Relaxed crystal structures

Fe11Si5 (I4/mmm), relaxed in r2SCAN:
{"group": "I4/mmm", "cell": {"a": 5.541, "c": 11.059}, "sites": [["Si", "2a", 0, 0, 0], ["Fe", "2b", 0, 0, 0.5], ["Fe", "4d", 0, 0.5, 0.25], ["Si", "4c", 0, 0.5, 0], ["Si", "4e", 0, 0, 0.254], ["Fe", "16m", 0.2459, 0.2459, 0.1236]]}
